Relaxed structures from a DFT study of one Cl2 molecule in organosilicate glass (SiCOH) with CH2 as a quarter of its bridges (modelled as Si32C16O48H32)

They can include metastable forms, forms that only their symmetry keeps from distorting, and reference structures, such as a clean host or a free molecule. Many lattices were held, and may come from another functional. Learned potentials proposed many of the starting structures, and made any amorphous part.

A cell of the film with one added Cl2 (16 C, 2 Cl, 32 H, 48 O and 32 Si atoms), relaxed in r2SCAN+rVV10:
130
Lattice="12.4767 0.0585 -0.1955 0.0595 11.8126 0.023 -0.1961 0.0232 11.8297" pbc="T T T"
Si 1.974 10.898 0.04
H 2.29 3.842 0.13
C 2.336 2.779 0.398
C 10.323 0.23 0.502
H 7.638 8.577 0.501
H 1.293 2.466 0.559
O 0.515 11.226 0.606
Si 6.69 6.32 0.716
H 9.429 11.545 0.746
H 10.187 1.287 0.762
H 8.876 7.393 0.907
H 7.45 3.982 0.979
H 2.469 5.917 1.026
O 5.16 6.79 1.143
C 7.851 7.715 1.15
O 2.977 10.72 1.295
O 5.369 11.785 1.276
Si 11.778 11.295 1.482
C 7.156 4.779 1.673
O 4.728 3.285 1.903
O 11.44 9.742 1.906
Si 3.216 2.695 2.026
H 11.926 5.075 2.014
C 2.503 6.268 2.065
H 1.933 7.208 2.091
Si 4.039 11.55 2.184
H 8.023 4.984 2.315
Si 4.266 6.652 2.506
O 3.32 1.159 2.579
Si 5.804 4.173 2.755
C 12.26 0.453 2.949
H 11.769 1.434 2.939
Si 7.856 8.313 2.899
H 0.858 0.591 3.03
C 12.324 4.974 3.033
O 2.351 3.565 3.091
O 9.263 9.048 3.226
O 6.63 9.348 3.178
Si 1.72 5.075 3.252
Si 10.875 9.09 3.285
H 12.11 3.941 3.351
O 4.967 5.443 3.373
O 4.33 8.024 3.376
O 11.511 7.62 3.506
O 4.399 10.687 3.485
O 6.436 3.276 3.946
Si 5.164 9.312 3.873
O 7.659 7.11 3.984
H 9.056 2.019 4.085
Si 11.443 6.132 4.192
O 9.849 5.75 4.363
O 11.311 10.045 4.505
Si 12.046 11.498 4.641
H 9.783 3.506 4.663
O 2.148 5.642 4.718
C 9.125 2.685 4.963
Si 8.526 6.337 5.124
Si 7.403 3.349 5.259
O 10.986 0.65 5.452
O 5.255 9.276 5.491
H 1.564 10.194 5.484
H 1.8 0.12 5.628
C 1.116 11.142 5.807
C 7.447 5.071 5.897
H 6.424 5.472 5.865
C 12.19 6.052 5.899
Si 9.892 1.546 6.214
Si 1.515 5.533 6.215
O 6.664 2.372 6.35
H 12.057 7.048 6.345
O 9.044 7.345 6.302
O 6.244 11.585 6.328
H 1.386 3.048 6.39
H 11.568 5.369 6.497
H 3 3.707 6.616
O 8.646 0.634 6.749
Si 6.038 10.02 6.686
C 1.944 3.846 6.899
O 7.497 9.354 6.875
Si 7.068 0.949 6.972
H 7.733 5.02 6.955
O 2.275 6.641 7.137
H 5.029 6.908 7.272
O 10.675 2.205 7.494
Si 8.445 8.221 7.533
O 11.66 10.454 7.579
Si 0.655 11.104 7.577
O 0.484 0.839 8.046
H 5.088 5.306 7.989
O 5.179 9.895 8.065
C 4.887 6.363 8.22
O 9.685 8.858 8.338
Si 11.905 1.925 8.526
O 7.555 7.305 8.533
O 1.691 10.265 8.507
O 6.771 1.021 8.574
Si 3.078 6.58 8.564
H -0.062 7.439 8.592
Si 1.765 3.675 8.732
Si 11.093 9.511 8.786
O 0.193 3.267 9.025
Cl 8.305 3.499 9.048
Cl 9.767 4.836 9.209
O 2.836 8.022 9.277
O 2.681 2.477 9.375
Si 6.193 6.964 9.398
C -0.084 8.199 9.384
Si 1.585 9.01 9.539
C 2.26 5.256 9.595
Si 5.698 9.862 9.607
O 7.241 10.422 9.603
O 9.046 0.484 9.724
Si 7.495 0.193 9.77
O 11.434 1.296 9.948
H 1.36 5.728 10.019
H 12.151 7.751 10.132
O 5.704 8.352 10.132
O 10.907 10.455 10.104
H 2.916 5.024 10.444
Si 10.421 0.152 10.515
O 4.891 10.836 10.623
H 5.958 4.894 10.689
H 7.605 5.461 10.652
Si 2.831 1.803 10.836
C 6.57 5.804 10.769
O 2.146 0.333 10.882
O 4.426 1.596 11.085
O 1.755 9.544 11.057
O 6.849 0.638 11.194
Si 5.293 0.31 11.51

A cell of the film with one added Cl2 (16 C, 2 Cl, 32 H, 48 O and 32 Si atoms), relaxed in r2SCAN+rVV10:
130
Lattice="12.4767 0.0585 -0.1955 0.0595 11.8126 0.023 -0.1961 0.0232 11.8297" pbc="T T T"
Si 1.971 10.896 0.06
Cl 10.389 3.666 0.161
H 2.276 3.852 0.166
C 2.322 2.79 0.436
H 7.615 8.597 0.488
C 10.314 11.83 0.512
H 1.28 2.478 0.603
H 9.497 11.096 0.595
O 0.497 11.184 0.606
Si 6.668 6.33 0.656
H 9.845 0.957 0.865
H 7.401 3.999 0.938
H 8.855 7.4 0.853
H 2.432 5.934 1.042
O 5.137 6.808 1.081
C 7.833 7.719 1.113
O 2.968 10.727 1.323
O 5.361 11.797 1.269
Si 11.766 11.225 1.487
C 7.115 4.805 1.623
O 4.732 3.283 1.914
Cl 9.863 3.147 2.007
H 11.989 5.135 2.033
O 11.516 9.669 1.962
Si 3.218 2.704 2.054
C 2.5 6.295 2.075
H 1.92 7.228 2.115
H 7.987 5.025 2.248
Si 4.043 11.562 2.193
Si 4.269 6.684 2.464
O 3.323 1.166 2.601
Si 5.799 4.203 2.738
C 12.224 0.436 2.929
H 11.733 1.416 2.887
Si 7.865 8.28 2.877
H 0.822 0.574 3.006
O 2.382 3.589 3.127
C 12.37 5.003 3.054
O 9.292 8.975 3.205
O 6.667 9.339 3.189
H 12.158 3.961 3.334
Si 1.754 5.103 3.285
O 4.963 5.478 3.339
O 4.351 8.054 3.335
Si 10.896 9.068 3.339
O 4.437 10.705 3.489
O 11.564 7.631 3.641
O 6.456 3.337 3.94
O 7.656 7.058 3.945
Si 5.191 9.322 3.865
H 9.038 1.968 4.139
Si 11.467 6.11 4.235
O 9.866 5.733 4.349
O 11.245 10.089 4.535
Si 12.022 11.523 4.644
H 9.79 3.488 4.663
O 2.176 5.66 4.756
C 9.119 2.683 4.979
Si 8.542 6.328 5.101
Si 7.404 3.365 5.263
O 11.008 0.706 5.48
O 5.266 9.271 5.485
H 1.56 10.228 5.474
H 1.785 0.157 5.593
C 1.109 11.175 5.793
C 7.505 5.066 5.942
C 12.18 5.946 5.943
H 6.491 5.484 6.006
Si 9.886 1.56 6.249
Si 1.525 5.521 6.243
O 9.056 7.375 6.243
O 6.66 2.38 6.338
O 6.244 11.595 6.295
H 1.42 3.043 6.423
H 11.61 5.162 6.465
H 11.961 6.882 6.473
H 3.029 3.701 6.695
Si 6.05 10.033 6.671
O 8.638 0.637 6.751
C 1.964 3.846 6.939
O 7.513 9.376 6.86
Si 7.056 0.955 6.966
H 7.882 4.985 6.972
O 2.245 6.656 7.163
H 4.99 6.953 7.247
Si 8.461 8.23 7.489
O 11.671 10.469 7.545
O 10.619 2.227 7.557
Si 0.656 11.14 7.567
H 5.075 5.341 7.943
O 0.455 0.874 8.042
O 5.214 9.919 8.063
C 4.879 6.395 8.192
O 9.709 8.848 8.29
O 7.581 7.292 8.481
O 1.696 10.315 8.508
O 6.744 1.013 8.558
Si 11.882 1.942 8.559
Si 3.073 6.603 8.574
H -0.025 7.467 8.582
Si 11.103 9.521 8.745
Si 1.739 3.699 8.768
O 0.155 3.298 9.049
Si 6.214 6.974 9.35
O 2.852 8.059 9.264
O 2.636 2.493 9.415
C -0.064 8.231 9.368
Si 1.601 9.047 9.53
C 2.254 5.285 9.62
Si 5.741 9.883 9.604
O 7.279 10.459 9.621
O 9.04 0.591 9.738
Si 7.495 0.246 9.77
O 11.448 1.286 9.984
H 1.363 5.771 10.046
O 10.867 10.47 10.044
H 12.164 7.783 10.114
O 5.761 8.363 10.105
Si 10.4 0.151 10.514
H 2.908 5.046 10.468
H 5.909 4.91 10.632
H 7.588 5.387 10.588
O 4.913 10.843 10.619
C 6.571 5.787 10.706
O 2.129 0.344 10.917
Si 2.808 1.815 10.87
O 4.405 1.606 11.089
O 1.783 9.555 11.056
O 6.837 0.685 11.19
Si 5.288 0.328 11.505

A cell of the film with one added Cl2 (16 C, 2 Cl, 32 H, 48 O and 32 Si atoms), relaxed in r2SCAN+rVV10:
130
Lattice="12.4767 0.0585 -0.1955 0.0595 11.8126 0.023 -0.1961 0.0232 11.8297" pbc="T T T"
Si 1.942 10.777 0.081
H 2.217 3.842 0.213
C 10.697 0.606 0.443
H 11.287 1.533 0.527
C 2.208 2.775 0.469
H 7.91 8.316 0.567
O 0.448 10.744 0.631
H 1.157 2.524 0.675
Si 6.707 6.197 0.713
H 9.711 0.853 0.838
H 7.285 3.798 0.912
H 2.48 5.818 0.94
O 5.197 6.755 1.124
O 5.215 0.035 1.193
H 8.952 7.029 1.157
Cl 8.123 10.702 1.196
C 7.95 7.472 1.267
O 2.943 10.682 1.341
Si 11.755 11.227 1.467
C 7.091 4.614 1.619
O 4.658 3.213 1.913
O 11.067 9.807 1.923
H 11.906 5.08 1.974
C 2.495 6.199 1.967
H 1.913 7.132 1.958
Si 3.146 2.639 2.068
H 7.999 4.752 2.22
Si 4.018 11.529 2.192
Si 4.24 6.616 2.449
O 3.263 1.109 2.631
Cl 7.966 0.195 2.653
Si 5.74 4.114 2.743
C 12.409 0.286 2.916
H 12.095 1.337 2.901
H 1.024 0.238 2.997
C 12.313 4.963 2.987
Si 7.82 8.107 3.007
O 2.316 3.526 3.142
Si 1.706 5.052 3.201
O 6.579 9.131 3.218
H 12.086 3.932 3.302
O 4.923 5.408 3.326
O 4.224 7.981 3.34
Si 10.771 9.047 3.329
O 11.512 7.605 3.422
O 9.182 8.849 3.479
O 4.458 10.647 3.458
H 9.069 2.014 3.906
Si 5.108 9.221 3.878
O 6.369 3.283 3.974
O 7.578 6.901 4.084
Si 11.461 6.133 4.153
O 9.879 5.722 4.364
O 11.32 9.975 4.523
H 9.76 3.468 4.582
O 2.153 5.672 4.636
Si 12.091 11.414 4.612
C 9.106 2.623 4.822
Si 7.408 3.277 5.223
Si 8.565 6.23 5.193
O 11.024 0.633 5.337
O 5.183 9.198 5.503
H 1.546 10.08 5.559
H 1.911 11.816 5.587
C 1.14 11.068 5.806
C 12.237 6.088 5.851
C 7.6 4.916 6.028
Si 9.881 1.492 6.067
Si 1.556 5.543 6.143
H 6.608 5.345 6.22
O 6.267 11.488 6.228
O 6.682 2.266 6.276
H 1.484 3.047 6.319
H 12.145 7.101 6.269
O 9.084 7.277 6.335
H 11.612 5.442 6.485
O 8.675 0.545 6.637
H 3.067 3.755 6.619
Si 6.034 9.946 6.657
C 1.994 3.863 6.847
O 7.485 9.26 6.83
Si 7.094 0.845 6.884
H 8.061 4.723 7.008
O 2.355 6.64 7.037
O 10.59 2.247 7.336
H 5.083 6.943 7.259
Si 8.479 8.196 7.529
O 11.655 10.58 7.596
Si 0.661 11.192 7.559
O 0.478 0.973 7.859
H 5.13 5.345 7.985
O 5.254 9.889 8.084
C 4.929 6.404 8.21
Si 11.858 2.027 8.332
O 9.705 8.917 8.282
O 6.775 0.933 8.466
Si 3.102 6.611 8.489
O 7.629 7.298 8.582
H -0.105 7.557 8.617
O 1.685 10.416 8.556
Si 1.685 3.73 8.668
O 0.066 3.417 8.81
Si 11.072 9.623 8.784
O 2.834 8.084 9.111
O 2.41 2.471 9.426
Si 6.236 6.978 9.408
C -0.082 8.332 9.396
C 2.242 5.303 9.526
Si 1.625 9.082 9.491
Si 5.746 9.884 9.636
O 11.438 1.364 9.743
O 7.273 10.491 9.726
Si 7.447 0.296 9.783
O 8.973 0.705 9.866
H 1.36 5.801 9.956
O 10.773 10.581 10.071
H 12.172 7.893 10.154
O 5.773 8.368 10.161
H 2.885 5.038 10.376
Si 10.427 0.317 10.463
H 5.877 4.904 10.639
H 7.571 5.317 10.574
O 4.855 10.851 10.59
C 6.574 5.751 10.736
Si 2.602 1.79 10.877
O 1.908 0.328 11.005
O 4.202 1.588 11.033
O 1.957 9.494 11.016
O 6.663 0.859 11.086
Si 5.163 0.375 11.445

A cell of the film with one added Cl2 (16 C, 2 Cl, 32 H, 48 O and 32 Si atoms), relaxed in r2SCAN+rVV10:
130
Lattice="12.4767 0.0585 -0.1955 0.0595 11.8126 0.023 -0.1961 0.0232 11.8297" pbc="T T T"
Si 1.917 10.909 0.079
H 3.357 3.939 0.327
C 10.336 0.389 0.428
C 2.751 3.047 0.549
H 5.816 3.762 0.474
H 1.708 3.394 0.574
H 9.317 0.053 0.652
H 10.373 1.452 0.705
Si 6.602 6.055 0.747
Cl 7.697 9.77 0.716
O 0.469 11.053 0.725
H 2.305 5.816 0.954
O 5.165 0.102 1.114
O 5.127 6.77 1.054
H 8.719 7.234 1.083
H 7.431 3.782 1.166
C 6.449 4.267 1.217
O 2.99 10.527 1.232
Si 11.65 11.301 1.474
C 7.992 6.793 1.774
O 11.13 9.804 1.923
C 2.402 6.167 1.985
H 1.798 7.086 2.05
H 11.83 5.113 2.081
Si 3.975 11.465 2.091
H 8.508 5.921 2.208
Si 3.166 2.549 2.301
Si 4.163 6.627 2.384
O 3.027 0.938 2.536
O 4.672 2.837 2.82
C 12.097 0.487 2.923
Si 5.7 4.09 2.867
H 0.66 0.742 2.966
H 11.496 1.404 2.959
C 12.257 4.989 3.085
O 2.132 3.429 3.192
Si 1.65 5.007 3.25
Si 7.822 7.939 3.213
O 6.593 9.008 3.172
O 4.848 5.427 3.256
O 4.173 7.991 3.28
Si 10.777 9.067 3.329
O 4.53 10.634 3.341
H 12.008 3.969 3.415
O 9.19 8.794 3.424
O 11.569 7.659 3.483
Si 5.114 9.196 3.804
H 9.09 2.067 4.012
O 6.835 3.889 3.978
Si 11.487 6.208 4.248
O 9.904 5.849 4.521
O 7.555 7.027 4.544
O 11.258 10.055 4.511
H 9.95 3.482 4.629
Si 12.014 11.502 4.606
O 2.182 5.627 4.659
C 9.237 2.7 4.902
Si 7.612 3.461 5.323
O 5.187 9.255 5.42
H 1.761 0.262 5.455
O 11.028 0.653 5.495
Si 8.675 6.322 5.487
H 1.635 10.313 5.467
C 1.132 11.255 5.717
C 12.323 6.211 5.915
O 6.669 2.346 6.07
Si 9.886 1.541 6.169
Si 1.62 5.591 6.186
H 12.302 7.258 6.251
O 6.175 11.588 6.275
H 1.463 3.107 6.402
C 7.896 4.93 6.389
O 9.261 7.437 6.524
O 8.612 0.621 6.619
H 11.692 5.652 6.62
Si 5.998 10.008 6.595
H 3.066 3.769 6.716
O 7.488 9.386 6.735
Si 7.037 0.974 6.826
H 6.946 5.3 6.792
C 1.993 3.914 6.925
O 2.475 6.677 7.048
H 8.526 4.639 7.241
H 5.134 6.76 7.356
O 11.689 10.584 7.448
O 10.547 2.26 7.482
Si 0.664 11.28 7.487
Si 8.48 8.41 7.562
O 0.431 0.999 7.998
O 5.134 9.835 7.966
H 5.1 5.283 8.299
H 12.361 7.664 8.265
O 6.781 1.192 8.421
C 4.943 6.371 8.371
O 9.631 9.192 8.376
O 1.713 10.444 8.408
Si 11.833 2.084 8.464
O 7.569 7.508 8.543
Si 3.114 6.677 8.556
Si 1.659 3.824 8.742
Si 11.126 9.719 8.7
O 0.049 3.478 8.877
O 2.837 8.163 9.159
C -0.093 8.358 9.258
Si 1.587 9.16 9.403
O 7.147 10.592 9.39
O 2.422 2.61 9.526
Si 6.266 7.106 9.461
Si 5.647 9.949 9.505
Si 7.45 0.342 9.628
C 2.133 5.434 9.561
O 9.017 0.581 9.659
H 1.205 5.963 9.828
O 11.392 1.526 9.924
H 12.165 7.907 10.009
O 11.069 10.71 9.991
O 5.715 8.485 10.153
Si 10.414 0.332 10.446
H 6.667 4.957 10.467
H 2.645 5.236 10.511
O 4.81 10.938 10.482
C 6.88 5.989 10.775
H 7.976 6.076 10.757
O 4.402 1.693 10.889
Si 2.799 1.946 10.944
O 1.728 9.691 10.913
O 6.781 0.746 11.057
O 2.047 0.523 11.164
Cl 8.885 9.122 11.307
Si 5.226 0.402 11.368

A cell of the film (16 C, 32 H, 48 O and 32 Si atoms), relaxed in r2SCAN+rVV10:
128
Lattice="12.0024 0.1335 0.069 0.1336 11.9619 -0.0575 0.0689 -0.0571 11.9627" pbc="T T T"
H 1.135 5.513 0.096
Si 3.203 9.632 0.077
H 7.183 0.169 0.151
C 4.736 8.617 0.346
H 4.366 7.577 0.393
O 10.417 10.002 0.439
O 5.246 2.771 0.622
C 8.251 11.791 0.554
H 8.77 0.71 0.698
O 6.35 5.015 1.461
Si 10.423 6.491 1.522
O 7.123 7.536 1.459
O 2.364 9.809 1.468
H 9.1 4.46 1.719
Si 5.944 8.652 1.746
Si 5.699 3.599 1.915
O 11.888 5.989 2.029
Si 10.456 9.575 1.992
O 10.235 7.984 2.126
O 6.646 10.081 2.06
C 9.08 5.443 2.203
Si 7.357 6.084 2.176
Si 7.906 11.11 2.229
O 11.893 10.005 2.576
O 6.805 2.733 2.701
Si 1.417 9.377 2.716
O 2.311 5.347 2.799
O 9.235 10.318 2.766
O 4.438 3.836 2.883
O 1.405 7.781 2.969
Si 0.975 6.221 3.114
O 5.166 8.166 3.104
H 9.296 5.283 3.269
O 7.429 0.27 3.4
O 6.87 6.261 3.738
H 4.21 11.788 3.686
Si 3.477 4.766 3.781
Si 7.171 1.781 3.96
O 1.941 10.129 4.037
H 9.174 3.12 4.058
Si 5.54 7.05 4.23
H 5.289 10.508 4.196
O 4.32 6.013 4.409
H 11.444 5.136 4.552
C 4.533 11.211 4.566
H 2.232 2.936 4.739
C 8.62 2.534 4.803
C 0.251 5.698 4.754
O 5.888 1.659 4.961
H 9.299 1.717 5.091
C 2.687 3.849 5.151
Si 3.054 10.29 5.186
H 11.777 6.683 5.33
O 5.847 7.767 5.652
O 3.45 8.809 5.732
Si 5.165 0.463 5.779
H 3.428 3.521 5.891
Si 1.349 4.825 5.982
H 9.634 5.632 6.01
H 7.9 5.891 6.166
Si 8.488 3.476 6.439
O 2.386 11.113 6.426
C 8.744 5.317 6.571
O 3.996 1.122 6.718
Si 4.694 8.322 6.654
O 6.384 11.744 6.744
O 0.501 3.804 6.947
O 1.98 5.984 6.923
H 11.063 0.285 7.006
H 6.099 3.608 7.142
O 9.785 2.88 7.252
H 9.506 11.867 7.281
Si 2.709 0.4 7.407
O 1.469 1.412 7.442
H 6.764 1.987 7.377
C 6.99 3.055 7.465
O 4.224 7.138 7.628
O 5.183 9.561 7.552
C 10.324 0.195 7.814
O 7.741 9.918 8.037
Si 6.313 10.651 7.953
Si 0.863 2.746 8.122
Si 2.731 6.751 8.111
H 11.332 6.246 8.232
Si 8.948 5.86 8.369
O 8.396 7.395 8.423
H 1.199 10.575 8.445
Si 10.092 1.909 8.516
O 1.889 8.074 8.491
O 10.201 9.36 8.534
O 3.219 11.833 8.829
H 10.931 4.69 8.896
Si 8.679 8.904 8.898
C 10.705 5.759 8.998
Si 10.847 10.816 8.965
O 11.558 2.462 9.055
O 1.992 3.365 9.091
Si 7.396 3.404 9.234
O 7.991 4.93 9.33
C 0.601 10.381 9.341
O 2.912 5.829 9.409
C 5.929 11.397 9.6
H 6.43 0.327 9.75
C 8.742 2.215 9.791
Si 1.194 8.704 9.831
H 8.313 1.248 10.076
O 6.039 3.298 10.145
H 0.902 11.13 10.083
Si 4.223 11.909 10.108
Si 2.34 4.527 10.177
O 10.012 11.343 10.282
O 12.07 7.804 10.431
H 6.31 10.695 10.351
O 4.138 1.488 10.633
Si 11.494 6.286 10.604
H 9.211 2.603 10.707
C 8.383 9.072 10.721
H 7.31 9.042 10.929
O 2.329 8.776 10.997
Si 4.781 2.895 11.071
O 3.594 3.992 11.066
C 0.845 4.987 11.133
H 8.791 8.169 11.197
O 3.652 11.01 11.347
H 5.358 8.591 11.358
H 0.347 4.061 11.459
Si 9.271 10.525 11.469
O 10.431 6.376 11.864

A cell of the film with one added Cl2 (16 C, 2 Cl, 32 H, 48 O and 32 Si atoms), relaxed in r2SCAN+rVV10:
130
Lattice="12.0024 0.1335 0.069 0.1336 11.9619 -0.0575 0.0689 -0.0571 11.9627" pbc="T T T"
H 1.139 5.492 0.097
Si 3.199 9.639 0.074
H 7.194 0.171 0.157
H 4.36 7.587 0.399
C 4.731 8.628 0.355
O 10.413 9.981 0.443
O 5.255 2.77 0.619
C 8.259 11.785 0.56
H 8.786 0.699 0.711
O 6.344 5.021 1.463
Si 10.425 6.476 1.528
O 7.119 7.544 1.466
O 2.346 9.822 1.458
H 9.091 4.463 1.726
Si 5.937 8.658 1.756
Si 5.698 3.6 1.914
O 11.88 5.931 2.04
Si 10.453 9.568 1.998
O 10.288 7.972 2.144
O 6.637 10.088 2.073
C 9.071 5.448 2.208
Si 7.351 6.089 2.179
Si 7.906 11.107 2.234
Cl 11.822 2.956 2.284
Cl 11.733 0.968 2.503
O 11.881 10.051 2.585
O 6.803 2.738 2.705
Si 1.405 9.389 2.708
O 2.316 5.375 2.798
O 9.224 10.292 2.771
O 4.428 3.839 2.87
O 1.352 7.79 2.93
Si 0.965 6.222 3.115
O 5.156 8.163 3.11
H 9.288 5.287 3.273
O 7.441 0.273 3.401
O 6.867 6.263 3.741
H 4.193 11.803 3.689
Si 3.472 4.767 3.776
Si 7.18 1.785 3.96
O 1.939 10.116 4.036
H 9.188 3.116 4.055
Si 5.536 7.048 4.236
H 5.28 10.52 4.173
O 4.321 6.004 4.416
H 11.43 5.166 4.569
C 4.527 11.216 4.559
H 2.191 2.946 4.695
C 8.63 2.535 4.801
C 0.248 5.717 4.762
O 5.895 1.658 4.959
H 9.306 1.714 5.086
C 2.666 3.839 5.128
Si 3.054 10.29 5.183
H 11.796 6.709 5.343
O 5.845 7.767 5.655
O 3.45 8.809 5.73
Si 5.168 0.463 5.774
H 3.401 3.483 5.862
Si 1.347 4.825 5.977
H 9.643 5.632 6.014
H 7.908 5.886 6.167
Si 8.5 3.473 6.438
O 2.386 11.114 6.421
C 8.753 5.314 6.573
O 3.999 1.121 6.713
Si 4.692 8.325 6.655
O 6.387 11.741 6.738
O 1.999 5.977 6.911
H 11.068 0.279 7.01
O 0.502 3.813 6.952
H 6.111 3.604 7.14
O 9.796 2.875 7.251
H 9.511 11.865 7.285
Si 2.708 0.404 7.399
O 1.47 1.418 7.424
H 6.776 1.983 7.375
C 7.002 3.051 7.464
O 4.225 7.145 7.634
O 5.179 9.567 7.55
C 10.329 0.19 7.818
O 7.739 9.915 8.037
Si 6.313 10.653 7.951
Si 0.868 2.746 8.118
Si 2.734 6.745 8.109
H 11.331 6.269 8.237
Si 8.952 5.858 8.37
O 8.395 7.392 8.424
Si 10.101 1.906 8.518
O 1.879 8.06 8.49
O 10.2 9.356 8.536
H 1.205 10.572 8.451
O 3.213 11.842 8.825
H 10.946 4.7 8.881
Si 8.677 8.902 8.898
C 10.71 5.766 8.998
Si 10.85 10.81 8.968
O 11.567 2.459 9.055
O 2.002 3.354 9.088
Si 7.405 3.401 9.233
O 7.998 4.927 9.332
C 0.604 10.374 9.344
O 2.916 5.819 9.402
C 5.925 11.398 9.596
H 6.428 0.327 9.752
C 8.751 2.212 9.793
Si 1.196 8.697 9.832
H 8.322 1.244 10.076
O 6.046 3.295 10.142
H 0.902 11.121 10.09
Si 4.219 11.913 10.102
Si 2.346 4.519 10.174
H 6.302 10.694 10.347
O 10.021 11.335 10.289
O 12.073 7.801 10.446
O 4.141 1.49 10.631
Si 11.5 6.281 10.608
H 9.22 2.599 10.709
C 8.38 9.069 10.721
H 7.307 9.041 10.93
O 2.337 8.771 10.992
Si 4.788 2.895 11.069
O 3.601 3.993 11.066
C 0.848 4.977 11.128
H 8.787 8.165 11.195
O 3.644 11.016 11.34
H 0.348 4.048 11.443
H 5.355 8.602 11.368
Si 9.273 10.519 11.473
O 10.439 6.368 11.871

A cell of the film with one added Cl2 (16 C, 2 Cl, 32 H, 48 O and 32 Si atoms), relaxed in r2SCAN+rVV10:
130
Lattice="12.0024 0.1335 0.069 0.1336 11.9619 -0.0575 0.0689 -0.0571 11.9627" pbc="T T T"
H 1.118 5.478 0.112
Si 3.193 9.655 0.086
H 7.193 0.174 0.152
C 4.729 8.643 0.349
H 4.358 7.603 0.384
Cl 0.305 0.819 0.547
O 10.437 10.027 0.462
O 5.254 2.75 0.614
C 8.26 11.8 0.561
H 8.773 0.724 0.716
Cl 1.741 1.905 1.392
O 7.105 7.531 1.444
O 6.316 5.014 1.468
Si 10.41 6.498 1.514
O 2.347 9.813 1.474
H 9.092 4.463 1.673
Si 5.939 8.658 1.746
Si 5.679 3.588 1.912
O 11.871 6 2.033
Si 10.452 9.58 2.012
O 10.211 7.99 2.12
O 6.653 10.081 2.065
C 9.066 5.438 2.174
Si 7.343 6.079 2.162
Si 7.906 11.116 2.235
O 11.884 9.994 2.614
O 6.785 2.744 2.72
Si 1.413 9.374 2.729
O 4.387 3.802 2.848
O 2.292 5.341 2.791
O 9.233 10.328 2.781
O 1.406 7.777 2.976
Si 0.962 6.22 3.117
O 5.163 8.165 3.104
H 9.279 5.259 3.238
O 7.42 0.279 3.4
O 6.876 6.263 3.729
H 4.209 11.784 3.697
Si 3.459 4.753 3.765
Si 7.163 1.787 3.971
O 1.947 10.125 4.045
H 9.169 3.121 4.058
Si 5.539 7.04 4.22
H 5.296 10.509 4.206
O 4.327 5.989 4.378
H 11.435 5.133 4.556
C 4.537 11.207 4.576
H 2.215 2.928 4.729
C 8.616 2.54 4.808
C 0.244 5.693 4.758
O 5.886 1.658 4.978
H 9.293 1.722 5.097
C 2.676 3.838 5.14
Si 3.06 10.283 5.194
H 11.773 6.677 5.337
O 5.841 7.746 5.647
O 3.452 8.799 5.737
Si 5.161 0.462 5.793
H 3.421 3.507 5.875
Si 1.346 4.816 5.982
H 9.628 5.646 6.006
H 7.895 5.899 6.176
Si 8.489 3.485 6.443
O 2.389 11.103 6.433
C 8.744 5.327 6.574
O 3.987 1.121 6.725
Si 4.696 8.305 6.654
O 6.375 11.745 6.765
O 1.987 5.975 6.915
H 11.041 0.287 7
O 0.508 3.799 6.957
H 6.101 3.626 7.149
O 9.784 2.887 7.255
H 9.489 11.867 7.299
Si 2.703 0.393 7.414
O 1.459 1.4 7.447
H 6.759 2.001 7.383
C 6.991 3.068 7.471
O 4.231 7.12 7.628
O 5.192 9.543 7.55
C 10.313 0.199 7.818
O 7.744 9.923 8.05
Si 6.308 10.642 7.965
Si 0.864 2.736 8.131
Si 2.737 6.734 8.11
H 11.338 6.276 8.227
Si 8.957 5.869 8.371
O 8.401 7.402 8.438
H 1.182 10.521 8.369
Si 10.089 1.913 8.52
O 1.903 8.059 8.493
O 10.203 9.37 8.545
O 3.215 11.824 8.835
H 10.952 4.707 8.873
Si 8.684 8.912 8.91
C 10.719 5.774 8.989
Si 10.858 10.824 8.966
O 11.554 2.461 9.061
O 1.995 3.343 9.105
Si 7.402 3.416 9.238
O 8.009 4.936 9.335
C 0.617 10.374 9.296
O 2.911 5.806 9.404
C 5.916 11.365 9.619
H 6.441 0.276 9.796
C 8.739 2.216 9.794
Si 1.205 8.707 9.822
H 0.965 11.144 9.995
H 8.302 1.249 10.068
Si 4.217 11.911 10.113
O 6.046 3.325 10.152
Si 2.339 4.513 10.185
O 10.058 11.357 10.306
O 12.086 7.807 10.435
H 6.27 10.638 10.359
O 4.154 1.498 10.6
Si 11.503 6.29 10.602
H 9.208 2.593 10.715
C 8.407 9.086 10.735
O 2.333 8.801 10.992
H 7.338 9.047 10.964
Si 4.788 2.899 11.066
O 3.598 3.993 11.078
C 0.838 4.973 11.134
H 8.831 8.186 11.204
H 0.329 4.044 11.435
H 5.351 8.626 11.362
O 3.635 11.042 11.368
Si 9.294 10.541 11.482
O 10.433 6.389 11.855
